Relaxed structures from a DFT study of the (121) twin boundary in monoclinic HfO2

They can include metastable forms and reference structures, such as a clean host or a free molecule. Learned potentials proposed many of the starting structures, and made any amorphous part.

One form of the boundary (64 Hf and 128 O atoms), relaxed in r2SCAN:
192
Lattice="7.9432 0 0 0.2378 8.4892 0 1.6077 1.8068 33.1275" pbc="T T T"
O 6.894 2.598 0.135
O 2.158 1.941 0.181
Hf 5.797 4.337 0.194
O 4.882 0.745 0.493
O 3.988 5.257 0.916
Hf 7.854 6.981 0.892
O 0.12 0.568 1.139
Hf 4.419 7.326 1.158
O 7.173 5.057 1.509
Hf 6.23 1.493 1.83
O 5.098 3.204 1.879
O 1.956 3.856 1.885
O 6.23 7.788 2.25
O 3.096 8.442 2.237
Hf 1.731 1.667 2.258
O 1.015 6.582 2.593
O 7.834 2.58 2.897
Hf 3.76 4.305 2.97
Hf 0.312 4.681 3.227
O 4.174 6.389 3.212
O 3.062 2.4 3.671
O 1.002 0.519 3.899
O 5.779 1.259 3.902
Hf 2.397 7.315 3.921
O 6.776 5.735 4.191
O 2.161 5.093 4.31
Hf 5.726 7.485 4.292
O 4.884 3.894 4.634
Hf 7.617 1.686 4.913
O 3.992 8.459 5.047
O 8.092 3.692 5.136
Hf 4.275 2.005 5.276
O 7.062 8.273 5.584
Hf 6.251 4.67 6.011
O 2.059 6.959 6.008
O 5.031 6.328 6.133
O 6.135 2.528 6.439
Hf 1.698 4.733 6.405
O 0.871 1.179 6.497
O 3.024 3.035 6.515
O 7.894 5.77 6.538
Hf 8.244 7.669 7.063
Hf 3.645 7.195 7.3
O 3.973 0.712 7.726
O 0.801 3.492 7.723
Hf 2.097 1.861 7.933
O 2.705 5.543 8.122
O 6.054 4.556 8.175
O 6.837 0.536 8.336
O 1.946 8.265 8.315
Hf 6.979 2.757 8.488
O 7.821 6.655 8.9
O 4.663 6.798 9.219
O 0.736 1.822 9.518
Hf 5.281 8.787 9.456
O 5.533 2.226 9.868
Hf 8.52 8.333 9.912
Hf 6.482 5.623 9.964
O 2.813 3.349 10.114
O 7.565 3.973 10.22
Hf 3.057 5.477 10.334
O 1.936 7.15 10.718
O 3.631 0.734 10.822
O 6.633 7.924 10.76
O 4.855 4.674 11.107
Hf 1.057 2.939 11.297
Hf 4.387 2.644 11.534
O 0.592 0.788 11.76
O 1.77 4.812 11.892
O 3.867 6.703 12.177
O 6.942 5.976 12.27
Hf 2.696 8.343 12.316
O 5.752 1.452 12.606
O 2.643 2.125 12.647
Hf 7.126 8.207 12.784
O 7.865 3.298 12.966
Hf 5.116 5.598 13.295
O 1.058 7.286 13.422
O 4.674 3.546 13.518
Hf 8.543 5.218 13.585
O 5.797 7.461 14.064
Hf 6.481 2.595 14.277
O 3.091 8.672 14.346
O 7.566 0.852 14.414
Hf 3.057 2.41 14.709
O 1.95 4.123 14.665
O 6.717 4.769 14.689
O 3.969 5.993 14.989
O 4.879 1.484 15.407
Hf 1.256 8.222 15.421
O 8.743 6.156 15.675
Hf 4.666 7.882 15.712
O 1.709 1.667 16.035
O 6.937 2.855 16.368
O 3.782 3.542 16.364
Hf 2.634 5.248 16.36
Hf 7.154 5.048 16.767
O 6.006 6.754 16.763
O 2.851 7.441 16.76
O 8.08 8.629 17.093
Hf 5.122 2.414 17.415
O 1.046 4.14 17.453
Hf 8.532 2.074 17.706
O 4.91 8.812 17.72
O 5.819 4.303 18.138
O 3.071 5.526 18.438
Hf 6.731 7.886 18.418
O 7.839 6.173 18.463
O 2.223 9.444 18.714
O 6.698 1.624 18.782
Hf 3.308 7.701 18.851
O 3.991 2.835 19.064
Hf 1.246 5.078 19.543
O 5.115 6.75 19.61
O 8.73 3.01 19.705
Hf 4.673 4.698 19.833
O 1.923 6.998 20.161
Hf 2.662 2.089 20.344
O 7.145 8.171 20.481
O 4.036 8.844 20.521
Hf 7.093 1.953 20.812
O 2.846 4.32 20.857
O 5.921 3.593 20.95
O 8.019 5.484 21.236
O 9.196 9.508 21.368
Hf 5.402 7.652 21.593
Hf 8.731 7.357 21.83
O 4.934 5.622 22.02
O 6.157 9.562 22.305
O 3.156 2.372 22.367
O 7.853 3.146 22.41
Hf 6.732 4.819 22.794
O 2.224 6.323 22.908
O 6.975 6.947 23.014
Hf 1.269 1.963 23.215
Hf 3.307 4.673 23.164
O 4.255 8.069 23.26
O 9.052 8.474 23.609
Hf 4.508 1.509 23.671
O 5.126 3.497 23.909
O 1.968 3.641 24.228
Hf 2.81 7.539 24.64
O 7.843 2.031 24.813
O 2.952 9.76 24.791
O 7.084 4.753 25.006
O 3.735 5.74 24.952
Hf 7.692 8.435 25.194
O 8.988 6.804 25.404
O 5.816 9.584 25.401
Hf 6.144 3.101 25.828
Hf 1.545 2.627 26.064
O 1.894 4.526 26.589
O 6.765 7.261 26.613
O 8.917 9.117 26.63
Hf 8.09 5.563 26.723
O 3.653 7.768 26.688
O 4.758 3.968 26.994
O 7.729 3.336 27.12
Hf 3.538 5.626 27.116
O 2.726 2.023 27.544
Hf 5.514 8.291 27.851
O 1.697 6.604 27.991
O 5.797 1.837 28.081
Hf 2.171 8.61 28.214
O 4.905 6.402 28.494
Hf 4.063 2.811 28.836
O 7.628 5.203 28.818
O 3.012 4.561 28.937
Hf 7.392 2.981 29.206
O 4.01 9.037 29.226
O 8.786 9.777 29.228
O 6.727 7.896 29.457
O 5.615 3.907 29.915
Hf 9.476 5.615 29.901
Hf 6.028 5.991 30.157
O 1.954 7.716 30.23
O 8.774 3.714 30.535
O 6.693 1.854 30.89
O 3.559 2.508 30.878
Hf 8.058 8.629 30.87
O 7.832 6.44 31.242
O 4.691 7.092 31.249
Hf 3.559 8.803 31.298
O 2.615 5.239 31.619
Hf 5.369 2.97 31.969
O 9.668 9.728 31.989
Hf 1.935 3.315 32.236
O 5.801 5.039 32.211
O 4.907 9.551 32.635
Hf 3.991 5.959 32.934
O 7.63 8.355 32.946
O 2.895 7.698 32.993

One form of the boundary (58 Hf and 116 O atoms), relaxed in r2SCAN:
174
Lattice="7.9432 0 0 0.2378 8.4892 0 1.5788 -3.3831 30.3136" pbc="T T T"
O 6.885 2.587 0.14
O 2.157 1.945 0.189
Hf 5.801 4.334 0.207
O 4.867 0.749 0.509
O 3.988 5.258 0.915
Hf 7.851 6.978 0.898
O 0.116 0.56 1.156
Hf 4.414 7.334 1.175
O 7.201 5.042 1.485
Hf 6.229 1.472 1.825
O 5.124 3.218 1.92
O 1.94 3.871 1.861
O 2.843 -0.054 2.236
O 6.226 7.741 2.243
Hf 1.723 1.653 2.261
O 1.003 6.599 2.596
O 7.837 2.564 2.937
Hf 3.738 4.323 2.943
Hf 0.34 4.662 3.185
O 4.176 6.38 3.237
O 3.035 2.439 3.628
O 5.797 1.167 3.866
O 1.112 0.557 4.032
Hf 2.398 7.284 3.976
O 6.823 5.684 4.171
O 2.125 5.106 4.287
Hf 5.725 7.441 4.34
O 4.742 3.985 4.689
Hf 7.604 1.605 4.96
O 3.753 -0.038 5.056
Hf 4.297 1.997 5.175
O 8.16 3.695 5.209
O 6.878 -0.29 5.556
Hf 6.324 4.552 5.894
O 2.027 7.007 5.996
O 6.094 2.429 6.181
O 5.395 6.365 6.3
Hf 1.564 4.946 6.351
O 3.204 1.996 6.825
O 8.356 1.31 6.855
O 7.805 5.773 6.873
Hf 2.284 0.187 7.155
O 3.289 4.62 7.291
Hf 7.224 7.64 7.49
O 1.01 3.593 7.974
O 6.038 4.157 7.978
O 3.687 -0.844 8.188
Hf 4.709 5.78 8.221
O 0.776 -0.588 8.347
Hf 7.225 2.467 8.275
O 5.973 0.726 8.39
Hf 2.855 3.224 8.893
O 2.534 1.134 9.137
O 6.237 6.717 9.289
O 3.765 4.995 9.741
Hf 4.428 0.4 9.772
O 7.907 1.751 10.021
O 4.503 2.398 10.081
O 1.054 6.272 10.16
Hf 1.055 -0.062 10.329
O 1.884 3.614 10.606
O 2.952 -0.873 10.928
Hf 7.194 5.871 10.998
O 6.707 3.869 11.152
Hf 2.577 5.537 11.299
O 7.464 -0.616 11.538
O 4.905 0.54 11.809
Hf 8.449 2.874 11.877
O 1.653 1.126 11.953
Hf 5.119 2.754 12.135
O 3.927 4.371 12.341
O 8.684 5.047 12.373
O 5.925 6.352 12.511
Hf 3.093 0.081 12.955
O 6.89 1.802 12.955
Hf 6.446 -0.251 13.249
O 2.824 6.486 13.241
O 3.81 1.954 13.606
O 5.833 3.87 13.918
Hf 4.669 5.53 13.929
O 1.013 3.139 13.965
O 7.816 -1.394 14.264
O 4.652 -0.724 14.311
Hf 1.225 5.353 14.387
O 1.958 0.46 14.621
Hf 7.108 2.744 15.039
O 3.067 4.444 15.054
O 6.693 0.662 15.26
Hf 2.651 2.362 15.275
O 7.802 4.646 15.692
Hf 8.535 -0.247 15.927
O 5.108 5.83 16.003
O 1.944 6.5 16.049
O 8.747 1.967 16.348
Hf 5.091 -0.424 16.384
O 3.927 1.237 16.395
O 5.95 3.152 16.708
O 6.936 -1.38 17.073
Hf 3.314 5.357 17.065
O 2.87 3.304 17.359
Hf 6.667 5.025 17.359
O 3.834 -1.246 17.802
O 1.075 0.059 17.941
O 5.833 0.735 17.972
Hf 4.641 2.352 18.178
Hf 1.311 2.232 18.436
O 8.107 3.98 18.361
O 4.854 4.566 18.505
O 2.295 5.722 18.776
Hf 7.183 -0.431 19.015
O 3.053 1.237 19.161
Hf 2.566 -0.765 19.316
O 6.808 5.979 19.385
O 7.876 1.492 19.707
Hf 8.705 5.168 19.984
O 8.706 -1.166 20.154
O 5.257 2.708 20.233
O 1.853 3.355 20.292
Hf 5.331 4.706 20.541
O 5.995 0.111 20.572
O 3.523 -1.611 21.025
O 7.226 3.972 21.177
Hf 6.905 1.882 21.42
O 3.787 4.38 21.923
Hf 2.534 2.639 22.039
O 8.984 5.695 21.967
Hf 5.051 -0.674 22.093
O 6.072 5.95 22.126
O 3.721 0.949 22.335
O 8.75 1.513 22.34
Hf 2.536 -2.533 22.824
O 6.471 0.486 23.023
Hf 7.476 4.919 23.158
O 1.955 -0.667 23.44
O 6.556 3.11 23.489
O 1.403 3.796 23.459
O 4.365 -1.259 24.014
Hf 8.196 0.161 23.963
O 3.665 2.677 24.133
O 7.733 -1.901 24.317
Hf 3.436 0.554 24.42
O 2.882 5.396 24.757
O 1.6 1.411 25.105
Hf 5.463 3.109 25.138
O 6.007 5.144 25.257
Hf 2.156 3.501 25.354
O 5.018 1.121 25.624
Hf 4.035 -2.335 25.974
O 7.635 0 26.026
O 2.937 -0.578 26.142
Hf 7.361 -2.178 26.337
O 8.648 4.55 26.282
O 3.963 3.939 26.448
O 6.725 2.667 26.686
O 5.584 -1.274 27.077
Hf 9.42 0.444 27.128
Hf 6.022 0.783 27.371
O 1.922 2.542 27.377
O 8.757 -1.493 27.718
O 3.533 -2.635 28.071
Hf 8.037 3.453 28.053
O 6.917 5.16 28.077
O 4.636 1.888 28.394
O 7.82 1.235 28.453
Hf 3.53 3.634 28.489
O 2.559 0.064 28.828
Hf 5.345 -2.228 29.138
O 9.643 4.546 29.158
Hf 1.909 -1.871 29.416
O 5.772 -0.152 29.399
O 4.893 4.357 29.805
Hf 3.958 0.772 30.107
O 7.602 3.161 30.125
O 2.875 2.519 30.174

One form of the boundary (58 Hf and 116 O atoms), relaxed in r2SCAN:
174
Lattice="7.9432 0 0 0.2378 8.4892 0 1.5936 -3.694 30.3899" pbc="T T T"
O 2.176 1.946 0.195
O 6.922 2.629 0.184
Hf 5.788 4.325 0.2
O 4.915 0.74 0.469
O 3.981 5.262 0.931
Hf 7.85 6.995 0.871
O 0.123 0.579 1.128
Hf 4.447 7.337 1.169
O 7.138 5.082 1.515
Hf 6.237 1.471 1.848
O 5.092 3.197 1.928
O 1.949 3.866 1.866
O 6.261 7.754 2.248
O 2.936 0.01 2.264
Hf 1.735 1.67 2.265
O 1.072 6.568 2.49
O 7.825 2.604 2.939
Hf 3.747 4.326 2.973
Hf 0.322 4.691 3.147
O 4.226 6.409 3.255
O 2.995 2.468 3.719
O 0.942 0.454 3.783
O 5.747 1.139 3.882
Hf 2.395 7.338 3.894
O 2.136 5.167 4.219
O 6.898 5.777 4.256
Hf 5.751 7.488 4.372
O 4.753 4.02 4.743
Hf 7.686 1.66 4.967
O 3.714 -0.007 5.142
O 8.17 3.783 5.174
Hf 4.34 2.017 5.25
O 6.845 -0.198 5.717
O 2.001 7.027 5.929
Hf 6.363 4.525 5.964
O 6.175 2.441 6.159
Hf 1.542 5.078 6.199
O 1.074 1.428 6.306
O 5.404 6.356 6.379
O 7.826 5.702 7.028
Hf 2.35 0.195 7.101
O 3.521 1.94 7.086
O 3.053 4.559 7.3
Hf 7.09 7.543 7.558
O 5.867 4.186 8.002
Hf 4.538 5.694 8.226
O 3.675 -0.906 8.25
O 0.674 -0.416 8.264
O 0.69 3.258 8.32
O 6.008 0.708 8.493
Hf 2.601 3.094 8.839
Hf 6.772 2.595 8.994
O 2.553 1.049 9.273
O 6.088 6.663 9.388
O 3.631 4.818 9.715
Hf 4.44 0.262 9.81
O 4.767 2.277 10.109
O 1.04 6.151 10.09
Hf 1.08 -0.198 10.312
O 7.85 1.506 10.316
O 1.95 3.403 10.748
O 6.796 3.72 10.911
O 2.946 -1.05 10.973
Hf 7.191 5.784 10.982
Hf 2.544 5.369 11.322
O 7.526 -0.796 11.61
O 4.887 0.384 11.867
Hf 8.493 2.679 11.945
O 1.689 0.951 12.025
Hf 5.092 2.583 12.219
O 3.976 4.259 12.335
O 8.65 4.912 12.39
O 5.946 6.2 12.542
Hf 3.096 -0.108 12.99
O 6.874 1.665 13.013
Hf 6.465 -0.41 13.287
O 2.822 6.316 13.282
O 3.818 1.812 13.651
O 5.865 3.734 13.913
O 1.03 2.983 14.017
Hf 4.678 5.39 13.956
O 7.823 -1.542 14.318
O 4.665 -0.885 14.351
Hf 1.224 5.202 14.413
O 1.981 0.299 14.676
Hf 7.119 2.59 15.071
O 3.079 4.285 15.081
O 6.696 0.51 15.309
Hf 2.656 2.205 15.319
O 7.793 4.496 15.713
Hf 8.551 -0.407 15.977
O 5.11 5.68 16.039
O 1.951 6.337 16.072
Hf 5.096 -0.595 16.434
O 8.744 1.812 16.373
O 3.91 1.061 16.477
O 5.957 2.983 16.739
O 6.953 -1.52 17.108
Hf 3.31 5.205 17.103
O 2.901 3.13 17.377
Hf 6.679 4.904 17.399
O 3.829 -1.405 17.848
O 1.124 -0.117 18
O 5.798 0.537 18.055
Hf 4.683 2.212 18.171
Hf 1.282 2.116 18.445
O 8.086 3.844 18.365
O 4.888 4.411 18.523
O 2.249 5.592 18.78
Hf 7.23 -0.574 19.068
Hf 2.584 -0.989 19.408
O 6.828 5.846 19.417
O 2.979 1.075 19.479
O 7.825 1.392 19.642
O 1.924 3.29 20.074
Hf 8.695 4.993 20.078
O 8.734 -1.356 20.3
O 5.008 2.518 20.281
Hf 5.334 4.534 20.58
O 6.143 -0.022 20.675
O 3.686 -1.868 21.002
O 7.221 3.746 21.116
Hf 3.002 2.2 21.396
Hf 7.173 1.701 21.551
O 3.766 4.087 21.897
O 9.084 1.537 22.07
O 9.1 5.211 22.126
O 6.099 5.701 22.14
Hf 5.237 -0.899 22.164
O 3.908 0.609 22.388
Hf 2.685 -2.748 22.832
O 6.721 0.236 23.09
O 6.254 2.855 23.304
Hf 7.425 4.6 23.289
O 1.948 -0.907 23.362
O 4.37 -1.561 24.011
O 8.701 3.367 24.084
Hf 8.233 -0.282 24.191
O 3.599 2.354 24.231
Hf 3.411 0.27 24.426
O 7.774 -2.232 24.461
O 2.929 4.993 24.673
Hf 5.434 2.778 25.14
O 1.605 1.012 25.216
O 6.06 4.802 25.248
Hf 2.089 3.135 25.423
O 5.022 0.775 25.647
Hf 4.023 -2.693 26.018
O 2.876 -0.981 26.134
O 7.638 -0.372 26.171
Hf 7.379 -2.542 26.496
O 4.028 3.656 26.508
O 8.832 4.341 26.606
O 6.779 2.328 26.671
O 5.549 -1.613 27.135
Hf 9.452 0.105 27.243
Hf 6.027 0.469 27.417
O 1.95 2.191 27.451
O 8.703 -1.773 27.9
O 3.513 -2.959 28.142
Hf 8.039 3.125 28.125
O 6.838 4.785 28.126
O 7.826 0.929 28.524
O 4.682 1.598 28.462
Hf 3.538 3.324 28.542
O 2.637 -0.286 28.875
Hf 5.327 -2.542 29.221
O 9.652 4.216 29.261
Hf 1.924 -2.2 29.519
O 5.794 -0.467 29.459
O 4.86 4.055 29.921
Hf 3.987 0.47 30.19
O 2.853 2.166 30.205
O 7.598 2.849 30.195
